Relaxed surfaces of N3Ti4Au6 (R-3m)

Miller indices refer to the conventional cell with roughly a = 3.0 Å, c = 68.5 Å. A slab's termination, or an adsorbate's site, needn't be the most stable one. Unless it was free, the lattice is the bulk crystal's, which may come from another functional.

A (0001) slab with Au4N3Ti4 beyond the crystal's formula (10 Au, 6 N and 8 Ti atoms), relaxed in r2SCAN:
24
Lattice="2.9975 0 0 -1.4987 2.5959 0 0 0 54.0007" pbc="T T F"
Au 0 0 7.371
Au 0 1.731 9.717
Ti 1.499 0.865 11.871
N 0 0 12.986
Ti 0 1.731 14.199
N 1.499 0.865 15.447
Ti 0 0 16.694
N 0 1.731 17.907
Ti 1.499 0.865 19.027
Au 0 0 21.198
Au 0 1.731 23.55
Au 1.499 0.865 25.855
Au 0 0 28.146
Au 0 1.731 30.451
Au 1.499 0.865 32.803
Ti 0 0 34.974
N 0 1.731 36.094
Ti 1.499 0.865 37.306
N 0 0 38.553
Ti 0 1.731 39.802
N 1.499 0.865 41.015
Ti 0 0 42.13
Au 0 1.731 44.284
Au 1.499 0.865 46.63

A (0001) slab with Au6 beyond the crystal's formula (12 Au, 3 N and 4 Ti atoms), relaxed in r2SCAN:
19
Lattice="2.9975 0 0 -1.4987 2.5959 0 0 0 49.3905" pbc="T T F"
Au 0 0 7.404
Au 0 1.731 9.708
Au 1.499 0.865 11.996
Au 0 0 14.283
Au 0 1.731 16.591
Au 1.499 0.865 18.944
Ti 0 0 21.115
N 0 1.731 22.234
Ti 1.499 0.865 23.45
N 0 0 24.695
Ti 0 1.731 25.94
N 1.499 0.865 27.157
Ti 0 0 28.275
Au 0 1.731 30.446
Au 1.499 0.865 32.799
Au 0 0 35.107
Au 0 1.731 37.394
Au 1.499 0.865 39.683
Au 0 0 41.987

A (0001) slab with Au2 beyond the crystal's formula (8 Au, 3 N and 4 Ti atoms), relaxed in r2SCAN:
15
Lattice="2.9975 0 0 -1.4987 2.5959 0 0 0 40.082" pbc="T T F"
Au 0 0 7.328
Au 0 1.731 9.636
Au 1.499 0.865 11.94
Au 0 0 14.289
Ti 0 1.731 16.463
N 1.499 0.865 17.579
Ti 0 0 18.796
N 0 1.731 20.041
Ti 1.499 0.865 21.286
N 0 0 22.503
Ti 0 1.731 23.619
Au 1.499 0.865 25.793
Au 0 0 28.142
Au 0 1.731 30.446
Au 1.499 0.865 32.754

A (0001) slab with Au4 beyond the crystal's formula (10 Au, 3 N and 4 Ti atoms), relaxed in r2SCAN:
17
Lattice="2.9975 0 0 -1.4987 2.5959 0 0 0 44.6885" pbc="T T F"
Au 0 0 7.334
Au 0 1.731 9.641
Au 1.499 0.865 11.928
Au 0 0 14.238
Au 0 1.731 16.59
Ti 1.499 0.865 18.761
N 0 0 19.884
Ti 0 1.731 21.094
N 1.499 0.865 22.344
Ti 0 0 23.595
N 0 1.731 24.805
Ti 1.499 0.865 25.928
Au 0 0 28.099
Au 0 1.731 30.451
Au 1.499 0.865 32.761
Au 0 0 35.048
Au 0 1.731 37.355

A (0001) slab with Au2N3Ti4 beyond the crystal's formula (8 Au, 6 N and 8 Ti atoms), relaxed in r2SCAN:
22
Lattice="2.9975 0 0 -1.4987 2.5959 0 0 0 49.2987" pbc="T T F"
Au 0 0 7.345
Ti 0 1.731 9.504
N 1.499 0.865 10.629
Ti 0 0 11.843
N 0 1.731 13.09
Ti 1.499 0.865 14.338
N 0 0 15.55
Ti 0 1.731 16.672
Au 1.499 0.865 18.844
Au 0 0 21.196
Au 0 1.731 23.503
Au 1.499 0.865 25.795
Au 0 0 28.103
Au 0 1.731 30.455
Ti 1.499 0.865 32.627
N 0 0 33.748
Ti 0 1.731 34.961
N 1.499 0.865 36.209
Ti 0 0 37.456
N 0 1.731 38.67
Ti 1.499 0.865 39.795
Au 0 0 41.954
